Relaxed structures: Pm-3m RuAl(110) on R-3m CuInO2(01-12)

6 cells of RuAl(110) on 4 of CuInO2(01-12), with [001] along [01-1-1]; the film is strained by +4.4% and +2.2% in the plane and −2.0% along its normal. The learned potential PET-MAD placed the film on the substrate, for up to three pairs of terminations. DFT then relaxed up to 6 Å on each side of the interface, with the rest of the substrate held and the rest of the film rigid, and the same atoms of each slab alone.

The strained slab of Pm-3m RuAl(110) alone (36 Al and 36 Ru atoms), relaxed in r2SCAN+rVV10:
72
Lattice="0 6.0915 0 -13.1971 0 0 0 0 24" pbc="T T F"
Ru -9.633 0.519 6.868
Ru -5.234 0.526 6.868
Ru -0.835 0.525 6.868
Al -11.829 2.047 6.893
Al -7.437 2.047 6.894
Al -3.034 2.047 6.894
Ru -9.633 3.574 6.868
Ru -5.234 3.567 6.868
Ru -0.836 3.568 6.868
Al -11.836 5.093 6.894
Al -7.429 5.093 6.894
Al -3.035 5.093 6.893
Ru -11.834 0.524 8.926
Ru -7.435 0.524 8.926
Ru -3.036 0.524 8.927
Al -9.634 2.047 8.901
Al -5.235 2.047 8.903
Al -0.836 2.047 8.903
Ru -11.834 3.57 8.926
Ru -7.435 3.57 8.926
Ru -3.036 3.57 8.926
Al -9.634 5.093 8.904
Al -5.235 5.093 8.901
Al -0.836 5.092 8.902
Ru -9.635 0.524 10.963
Ru -5.236 0.523 10.963
Ru -0.836 0.524 10.963
Al -11.834 2.047 10.971
Al -7.435 2.047 10.97
Al -3.036 2.047 10.97
Ru -9.635 3.569 10.963
Ru -5.236 3.57 10.963
Ru -0.837 3.57 10.963
Al -11.834 5.093 10.97
Al -7.435 5.092 10.97
Al -3.036 5.093 10.971
Ru -11.835 0.524 13.036
Ru -7.436 0.524 13.036
Ru -3.037 0.524 13.036
Al -9.636 2.046 13.017
Al -5.237 2.046 13.017
Al -0.838 2.046 13.017
Ru -11.835 3.57 13.036
Ru -7.436 3.57 13.036
Ru -3.037 3.57 13.036
Al -9.636 5.092 13.017
Al -5.237 5.092 13.017
Al -0.838 5.092 13.017
Ru -9.635 0.524 15.057
Ru -5.236 0.524 15.057
Ru -0.837 0.524 15.057
Al -11.836 2.046 15.088
Al -7.437 2.046 15.088
Al -3.038 2.046 15.088
Ru -9.635 3.57 15.057
Ru -5.236 3.57 15.057
Ru -0.837 3.57 15.057
Al -11.836 5.092 15.088
Al -7.437 5.092 15.088
Al -3.038 5.092 15.088
Ru -11.836 0.526 17.093
Ru -7.437 0.526 17.093
Ru -3.038 0.526 17.093
Al -9.636 2.048 17.081
Al -5.237 2.048 17.081
Al -0.838 2.048 17.081
Ru -11.836 3.571 17.093
Ru -7.437 3.571 17.093
Ru -3.038 3.571 17.093
Al -9.636 5.094 17.081
Al -5.237 5.094 17.081
Al -0.838 5.094 17.081
